Relaxed crystal structures

Ca2TiO4 (I4/mmm), relaxed in B3LYP:
{"group": "I4/mmm", "cell": {"a": 3.843, "c": 11.947}, "sites": [["Ca", "4e", 0, 0, 0.3532], ["Ti", "2a", 0, 0, 0], ["O", "4c", 0, 0.5, 0], ["O", "4e", 0, 0, 0.1651]]}

Bi2BeO4 (Fddd), relaxed in B3LYP:
{"group": "Fddd", "origin": 2, "cell": {"a": 6.888, "b": 12.254, "c": 9.351}, "sites": [["Bi", "16g", 0.125, 0.125, 0.4313], ["Be", "8a", 0.125, 0.125, 0.125], ["O", "32h", -0.0147, 0.058, 0.2399]]}

PbSc2O4 (Pnma), relaxed in B3LYP:
{"group": "Pnma", "cell": {"a": 9.901, "b": 3.216, "c": 11.529}, "sites": [["Pb", "4c", 0.7532, 0.25, 0.6407], ["Sc", "4c", 0.4201, 0.25, 0.1092], ["Sc", "4c", 0.4288, 0.25, 0.6128], ["O", "4c", 0.2058, 0.25, 0.1414], ["O", "4c", 0.1112, 0.25, 0.4813], ["O", "4c", 0.5238, 0.25, 0.7829], ["O", "4c", 0.4254, 0.25, 0.4295]]}

Sc2SnO4 (Pnma), relaxed in B3LYP:
{"group": "Pnma", "cell": {"a": 10.127, "b": 3.214, "c": 11.393}, "sites": [["Sn", "4c", 0.7456, 0.25, 0.602], ["Sc", "4c", 0.4299, 0.25, 0.1163], ["Sc", "4c", 0.4271, 0.25, 0.6151], ["O", "4c", 0.2098, 0.25, 0.1019], ["O", "4c", 0.1068, 0.25, 0.4815], ["O", "4c", 0.5154, 0.25, 0.7817], ["O", "4c", 0.4294, 0.25, 0.4279]]}

Pb2SiO4 (P21/c), relaxed in B3LYP:
{"group": "P2_1/n", "cell": {"a": 5.912, "b": 7.632, "c": 10.335, "beta": 94.3}, "sites": [["Pb", "4e", 0.2512, 0.3209, 0.5723], ["Pb", "4e", 0.2545, 1.0157, 0.3054], ["Si", "4e", 0.242, 0.815, 0.5825], ["O", "4e", 0.2588, 0.0227, 0.5386], ["O", "4e", 0.0646, 0.7978, 0.6975], ["O", "4e", 0.4942, 0.7467, 0.6356], ["O", "4e", 0.148, 0.7057, 0.4529]]}

Pb2HfO4 (Pbam), relaxed in B3LYP:
{"group": "Pbam", "cell": {"a": 7.584, "b": 9.966, "c": 3.351}, "sites": [["Hf", "2a", 0, 0, 0], ["Pb", "4h", -0.0823, 0.3143, 0.5], ["O", "4h", 0.136, 0.0848, 0.5], ["O", "4g", 0.3435, 0.3253, 0]]}

CaAu2O4 (I41/a), relaxed in B3LYP:
{"group": "I4_1/a", "origin": 2, "cell": {"a": 6.106, "c": 10.168}, "sites": [["Ca", "4b", 0, 0.25, 0.625], ["Au", "8c", 0, 0, 0], ["O", "16f", 0.1596, -0.0398, 0.1722]]}

BaAu2O4 (I41/a), relaxed in B3LYP:
{"group": "I4_1/a", "origin": 2, "cell": {"a": 6.577, "c": 10.317}, "sites": [["Ba", "4b", 0, 0.25, 0.625], ["Au", "8c", 0, 0, 0], ["O", "16f", 0.1514, -0.0123, 0.1698]]}

MgAu2O4 (I41/a), relaxed in B3LYP:
{"group": "I4_1/a", "origin": 2, "cell": {"a": 5.759, "c": 10.524}, "sites": [["Mg", "4b", 0, 0.25, 0.625], ["Au", "8c", 0, 0, 0], ["O", "16f", 0.1971, -0.0508, 0.157]]}

Zn2TiO4 (P4122), relaxed in B3LYP:
{"group": "P4_122", "cell": {"a": 6.055, "c": 8.48}, "sites": [["Zn", "4a", 0, 0.2442, 0], ["Ti", "4b", 0.5, 0.2383, 0], ["Zn", "4c", 0.2535, 0.2535, 0.375], ["O", "8d", -0.0271, 0.7334, 0.249], ["O", "8d", 0.5151, 0.2661, 0.2311]]}
